Relaxed structures: Fm-3m BaTe(100) on Fd-3m Gd2Ti2O7(100)

2 cells of BaTe(100) on 1 of Gd2Ti2O7(100), with [010] along [011]; the film is strained by +2.1% and +2.1% in the plane and −0.3% along its normal. The learned potential PET-MAD placed the film on the substrate, for up to three pairs of terminations. DFT then relaxed up to 6 Å on each side of the interface, with the rest of the substrate held and the rest of the film rigid, and the same atoms of each slab alone.

The interface (12 Ba, 16 Gd, 56 O, 12 Te and 16 Ti atoms), relaxed in r2SCAN+rVV10:
112
Lattice="7.1646 0 0 0 7.1646 0 0 0 56" pbc="T T F"
O 5.513 2.291 7.473
Gd 5.752 0.437 8.725
Ti 5.379 3.554 8.727
O 6.356 5.143 9.21
O 3.74 3.996 9.328
O 3.885 0.129 9.627
O 1.278 2.473 9.752
O 5.597 2.273 10.001
O 0.008 0.127 10.357
Gd 3.258 2.054 10.59
Ti 0.162 1.99 11.033
Ti 7.054 5.514 10.983
Gd 3.554 5.621 10.988
O 0 3.735 11.884
O 5.591 5.749 12.017
O 1.519 5.792 11.955
O 3.566 3.656 12.142
O 1.574 1.573 12.212
O 5.838 1.506 12.367
O 3.573 7.155 12.76
Gd 5.361 3.546 13.413
Ti 1.835 0.036 13.477
Ti 5.386 0.123 13.455
Gd 1.836 3.604 13.477
O 0 0 14.242
O 2.122 1.461 14.709
O 5.043 1.461 14.709
O 0 3.582 14.709
O 2.122 5.704 14.709
O 5.043 5.704 14.709
O 3.582 3.582 15.177
Gd 0 1.791 15.976
Ti 3.582 1.791 15.976
Gd 0 5.373 15.976
Ti 3.582 5.373 15.976
O 3.582 0 16.775
O 0 0 17.243
O 2.122 2.122 17.243
O 5.043 2.122 17.243
O 2.122 5.043 17.243
O 5.043 5.043 17.243
O 0 3.582 17.71
Gd 1.791 0 18.509
Gd 5.373 0 18.509
Ti 1.791 3.582 18.509
Ti 5.373 3.582 18.509
O 3.582 3.582 19.308
O 3.582 0 19.776
O 1.461 2.122 19.776
O 5.704 2.122 19.776
O 1.461 5.043 19.776
O 5.704 5.043 19.776
O 0 0 20.243
Ti 0 1.791 21.042
Gd 3.582 1.791 21.042
Ti 0 5.373 21.042
Gd 3.582 5.373 21.042
O 0 3.582 21.841
O 1.461 1.461 22.309
O 5.704 1.461 22.309
O 3.582 3.582 22.309
O 1.461 5.704 22.309
O 5.704 5.704 22.309
O 3.582 0 22.776
Ti 5.378 7.137 23.539
Gd 5.4 3.615 23.579
Gd 1.783 3.665 23.606
Ti 1.793 7.059 23.567
O 7.15 7.153 24.256
O 2.188 5.721 24.77
O 5.11 5.684 24.842
O 2.027 1.485 24.933
O 0.005 3.615 24.889
O 5.075 1.458 24.989
O 3.588 3.532 25.182
Gd 7.136 1.599 25.927
Ti 3.462 1.752 26.01
Ti 3.724 5.262 26.12
Gd 6.97 5.29 26.389
O 3.598 7.147 26.705
O 4.98 4.755 27.321
O 2.183 4.907 27.264
O 0.374 0.041 27.352
O 0.011 3.175 27.639
O 2.875 2.279 27.753
Ti 1.501 3.633 28.503
Gd 2.211 6.972 28.463
Ba 5.082 3.148 29.409
O 0.965 5.139 29.361
Te 1.207 2.12 30.864
Te 4.206 6.185 30.94
Ba 0.476 5.914 31.591
Ba 1.023 2.499 34.727
Te 4.611 2.562 34.675
Ba 4.47 6.141 34.679
Te 0.941 6.089 34.86
Te 0.984 2.544 38.222
Ba 4.566 2.544 38.222
Ba 0.984 6.126 38.222
Te 4.566 6.126 38.222
Ba 0.984 2.544 41.721
Te 4.566 2.544 41.721
Te 0.984 6.126 41.721
Ba 4.566 6.126 41.721
Te 0.985 2.547 45.206
Ba 4.571 2.547 45.228
Ba 0.989 6.129 45.228
Te 4.567 6.129 45.206
Ba 0.986 2.545 48.606
Ba 4.568 6.127 48.606
Te 4.569 2.546 48.686
Te 0.986 6.129 48.686

The strained slab of Fm-3m BaTe(100) alone (12 Ba and 12 Te atoms), relaxed in r2SCAN+rVV10:
24
Lattice="7.1646 0 0 0 7.1646 0 0 0 30.72" pbc="T T F"
Te 1.027 2.617 6.647
Te 4.61 6.199 6.647
Ba 4.609 2.614 6.725
Ba 1.027 6.196 6.725
Ba 1.025 2.614 10.103
Te 4.608 2.616 10.126
Te 1.026 6.198 10.126
Ba 4.607 6.196 10.103
Te 1.025 2.614 13.61
Ba 4.608 2.614 13.61
Ba 1.025 6.196 13.61
Te 4.608 6.196 13.61
Ba 1.025 2.614 17.108
Te 4.608 2.614 17.108
Te 1.025 6.196 17.108
Ba 4.608 6.196 17.108
Te 1.027 2.616 20.593
Ba 4.612 2.617 20.616
Ba 1.03 6.199 20.616
Te 4.609 6.199 20.593
Ba 1.027 2.614 23.994
Ba 4.61 6.197 23.994
Te 4.61 2.616 24.073
Te 1.028 6.199 24.073

The interface (12 Ba, 16 Gd, 56 O, 12 Te and 16 Ti atoms), relaxed in r2SCAN+rVV10:
112
Lattice="7.1646 0 0 0 7.1646 0 0 0 56" pbc="T T F"
O 5.03 2.014 7.175
O 5.033 5.145 7.171
Ti 4.949 3.58 8.08
Gd 5.477 7.16 8.09
O 3.422 3.583 9.208
O 3.854 -0.001 9.421
O 5.863 2.287 9.491
O 5.864 4.877 9.489
O 7.136 7.164 9.918
Gd 3.678 1.801 10.585
Gd 3.675 5.367 10.587
Ti 6.974 1.732 10.766
Ti 6.972 5.425 10.769
O 0.037 3.582 11.544
O 1.577 1.48 11.707
O 1.576 5.686 11.707
O 5.633 1.466 11.953
O 3.62 3.581 11.951
O 5.631 5.698 11.952
O 3.606 7.163 12.464
Ti 1.885 0 13.055
Gd 1.781 3.582 13.076
Gd 5.349 3.583 13.195
Ti 5.394 0 13.297
O 0 0 13.944
O 2.122 1.461 14.412
O 5.043 1.461 14.412
O 0 3.582 14.412
O 2.122 5.704 14.412
O 5.043 5.704 14.412
O 3.582 3.582 14.879
Gd 0 1.791 15.678
Ti 3.582 1.791 15.678
Gd 0 5.373 15.678
Ti 3.582 5.373 15.678
O 3.582 0 16.477
O 0 0 16.945
O 2.122 2.122 16.945
O 5.043 2.122 16.945
O 2.122 5.043 16.945
O 5.043 5.043 16.945
O 0 3.582 17.412
Gd 1.791 0 18.211
Gd 5.373 0 18.211
Ti 1.791 3.582 18.211
Ti 5.373 3.582 18.211
O 3.582 3.582 19.01
O 3.582 0 19.478
O 1.461 2.122 19.478
O 5.704 2.122 19.478
O 1.461 5.043 19.478
O 5.704 5.043 19.478
O 0 0 19.945
Ti 0 1.791 20.744
Gd 3.582 1.791 20.744
Ti 0 5.373 20.744
Gd 3.582 5.373 20.744
O 0 3.582 21.543
O 1.461 1.461 22.011
O 5.704 1.461 22.011
O 3.582 3.582 22.011
O 1.461 5.704 22.011
O 5.704 5.704 22.011
O 3.582 0 22.479
Ti 1.796 7.161 23.142
Gd 1.755 3.566 23.239
Gd 5.375 3.544 23.352
Ti 5.443 7.119 23.358
O 0.02 0 23.97
O 2.068 5.686 24.445
O 2.059 1.437 24.549
O 0.04 3.538 24.517
O 5.137 1.456 24.739
O 5.132 5.674 24.661
O 3.618 3.553 24.937
Ti 3.423 1.711 25.71
Ti 3.376 5.382 25.655
Gd 0.065 1.739 25.908
Gd 0.103 5.372 25.866
O 3.596 7.118 26.511
O 2.19 4.901 26.876
O 2.409 2.25 27.107
O 0.344 7.123 27.115
O 7.013 3.578 27.231
Ti 1.353 3.444 28.359
Gd 2.127 7.063 28.4
O 1.055 1.91 29.231
O 1.979 4.878 29.305
Te 3.338 0.731 31.311
Ba 6.833 1.087 31.386
Te 6.587 4.594 31.484
Ba 3.104 4.397 31.555
Ba 3.188 0.879 34.914
Te 6.779 0.942 34.898
Ba 6.726 4.52 34.924
Te 3.134 4.467 34.985
Te 3.159 0.917 38.424
Ba 6.742 0.917 38.424
Ba 3.159 4.499 38.424
Te 6.742 4.499 38.424
Ba 3.159 0.917 41.922
Te 6.742 0.917 41.922
Te 3.159 4.499 41.922
Ba 6.742 4.499 41.922
Te 3.161 0.92 45.407
Ba 6.746 0.92 45.429
Ba 3.164 4.502 45.429
Te 6.743 4.502 45.407
Ba 3.161 0.918 48.807
Ba 6.744 4.5 48.807
Te 6.744 0.92 48.887
Te 3.162 4.502 48.887
